Relaxed structures from a DFT study of O2 adsorbed on Ru(0001)

They can include metastable forms and reference structures, such as a clean host or a free molecule. Learned potentials proposed many of the starting structures, and made any amorphous part.

A slab (O2Ru64), relaxed in rev-vdW-DF2 with the first 32 atoms held:
66
Lattice="10.8425 0 0 -5.4212 9.3898 0 0 0 22.5" pbc="T T F"
Ru 0 1.565 6
Ru 2.711 1.565 6
Ru 5.421 1.565 6
Ru 8.132 1.565 6
Ru -1.355 3.912 6
Ru 1.355 3.912 6
Ru 4.066 3.912 6
Ru 6.777 3.912 6
Ru -2.711 6.26 6
Ru 0 6.26 6
Ru 2.711 6.26 6
Ru 5.421 6.26 6
Ru -4.066 8.607 6
Ru -1.355 8.607 6
Ru 1.355 8.607 6
Ru 4.066 8.607 6
Ru 1.355 0.783 8.138
Ru 4.066 0.783 8.138
Ru 6.777 0.783 8.138
Ru 9.487 0.783 8.138
Ru 0 3.13 8.138
Ru 2.711 3.13 8.138
Ru 5.421 3.13 8.138
Ru 8.132 3.13 8.138
Ru -1.355 5.477 8.138
Ru 1.355 5.477 8.138
Ru 4.066 5.477 8.138
Ru 6.777 5.477 8.138
Ru -2.711 7.825 8.138
Ru 0 7.825 8.138
Ru 2.711 7.825 8.138
Ru 5.421 7.825 8.138
Ru 0.006 1.552 10.257
Ru 2.704 1.565 10.256
Ru 5.429 1.561 10.262
Ru 8.147 1.565 10.258
Ru -1.352 3.908 10.271
Ru 1.364 3.91 10.271
Ru 4.067 3.908 10.273
Ru 6.788 3.907 10.273
Ru -2.708 6.263 10.257
Ru 0.005 6.253 10.256
Ru 2.717 6.261 10.257
Ru 5.429 6.251 10.265
Ru -4.051 8.609 10.272
Ru -1.352 8.596 10.273
Ru 1.362 8.6 10.273
Ru 4.064 8.61 10.271
Ru 1.355 0.788 12.321
Ru 9.487 0.787 12.321
Ru 2.757 3.094 12.325
Ru 8.086 3.09 12.329
Ru 5.425 3.178 12.334
Ru 4.063 5.478 12.325
Ru 6.778 5.476 12.324
Ru -2.751 7.79 12.332
Ru 2.748 7.793 12.328
Ru 5.421 7.823 12.328
Ru 4.095 0.777 12.397
Ru 6.742 0.774 12.398
Ru 0.006 3.167 12.402
Ru -1.32 5.47 12.386
Ru 1.32 5.46 12.386
Ru 0.007 7.901 12.392
O 5.418 0.014 13.746
O -0.003 4.697 13.734

A slab (O2Ru64), relaxed in rev-vdW-DF2 with the first 32 atoms held:
66
Lattice="10.8425 0 0 -5.4212 9.3898 0 0 0 22.5" pbc="T T F"
Ru 0 1.565 6
Ru 2.711 1.565 6
Ru 5.421 1.565 6
Ru 8.132 1.565 6
Ru -1.355 3.912 6
Ru 1.355 3.912 6
Ru 4.066 3.912 6
Ru 6.777 3.912 6
Ru -2.711 6.26 6
Ru 0 6.26 6
Ru 2.711 6.26 6
Ru 5.421 6.26 6
Ru -4.066 8.607 6
Ru -1.355 8.607 6
Ru 1.355 8.607 6
Ru 4.066 8.607 6
Ru 1.355 0.783 8.138
Ru 4.066 0.783 8.138
Ru 6.777 0.783 8.138
Ru 9.487 0.783 8.138
Ru 0 3.13 8.138
Ru 2.711 3.13 8.138
Ru 5.421 3.13 8.138
Ru 8.132 3.13 8.138
Ru -1.355 5.477 8.138
Ru 1.355 5.477 8.138
Ru 4.066 5.477 8.138
Ru 6.777 5.477 8.138
Ru -2.711 7.825 8.138
Ru 0 7.825 8.138
Ru 2.711 7.825 8.138
Ru 5.421 7.825 8.138
Ru 1.362 3.904 10.233
Ru 0 1.575 10.279
Ru 2.721 1.575 10.273
Ru 5.428 1.559 10.27
Ru 8.129 1.566 10.254
Ru -1.345 3.895 10.28
Ru 4.058 3.907 10.286
Ru 6.79 3.909 10.273
Ru -2.721 6.263 10.268
Ru 0.016 6.254 10.275
Ru 2.709 6.256 10.284
Ru 5.431 6.255 10.255
Ru -4.061 8.593 10.266
Ru -1.352 8.607 10.268
Ru 1.364 8.613 10.271
Ru 4.073 8.604 10.269
Ru 4.047 0.801 12.328
Ru 6.784 0.783 12.325
Ru 5.401 3.133 12.332
Ru 8.165 3.12 12.33
Ru -1.404 5.504 12.32
Ru 4.119 5.518 12.323
Ru 6.775 5.469 12.324
Ru -2.654 7.81 12.329
Ru 0.007 7.801 12.33
Ru 2.666 7.793 12.335
Ru 1.333 0.697 12.379
Ru 9.53 0.788 12.401
Ru -0.07 3.128 12.398
Ru 2.788 3.085 12.394
Ru 1.359 5.579 12.396
Ru 5.409 7.857 12.399
O 1.368 3.934 13.51
O 5.418 9.381 13.744

A slab (O2Ru64), relaxed in rev-vdW-DF2 with the first 32 atoms held:
66
Lattice="10.8425 0 0 -5.4212 9.3898 0 0 0 22.5" pbc="T T F"
Ru 0 1.565 6
Ru 2.711 1.565 6
Ru 5.421 1.565 6
Ru 8.132 1.565 6
Ru -1.355 3.912 6
Ru 1.355 3.912 6
Ru 4.066 3.912 6
Ru 6.777 3.912 6
Ru -2.711 6.26 6
Ru 0 6.26 6
Ru 2.711 6.26 6
Ru 5.421 6.26 6
Ru -4.066 8.607 6
Ru -1.355 8.607 6
Ru 1.355 8.607 6
Ru 4.066 8.607 6
Ru 1.355 0.783 8.138
Ru 4.066 0.783 8.138
Ru 6.777 0.783 8.138
Ru 9.487 0.783 8.138
Ru 0 3.13 8.138
Ru 2.711 3.13 8.138
Ru 5.421 3.13 8.138
Ru 8.132 3.13 8.138
Ru -1.355 5.477 8.138
Ru 1.355 5.477 8.138
Ru 4.066 5.477 8.138
Ru 6.777 5.477 8.138
Ru -2.711 7.825 8.138
Ru 0 7.825 8.138
Ru 2.711 7.825 8.138
Ru 5.421 7.825 8.138
Ru 0.003 1.561 10.268
Ru 2.717 1.561 10.266
Ru 5.432 1.561 10.269
Ru 8.136 1.557 10.268
Ru -1.348 3.908 10.263
Ru 1.361 3.912 10.268
Ru 4.075 3.911 10.27
Ru 6.781 3.908 10.265
Ru -2.704 6.258 10.265
Ru 0.009 6.261 10.268
Ru 2.718 6.253 10.271
Ru 5.423 6.259 10.266
Ru -4.061 8.601 10.27
Ru -1.347 8.6 10.269
Ru 1.359 8.605 10.27
Ru 4.075 8.604 10.271
Ru 1.358 0.783 12.331
Ru 4.063 0.784 12.33
Ru 6.777 0.779 12.33
Ru 9.492 0.779 12.327
Ru 0.037 3.109 12.329
Ru 2.712 3.127 12.331
Ru 5.389 3.105 12.332
Ru 1.361 5.475 12.327
Ru 4.065 5.474 12.329
Ru 0.003 7.826 12.33
Ru 2.713 7.824 12.332
Ru 5.424 7.827 12.329
Ru -2.705 7.866 12.332
Ru 8.137 3.14 12.373
Ru -1.361 5.468 12.373
Ru 6.784 5.473 12.374
O -2.711 4.695 13.849
O 8.131 4.694 15.173
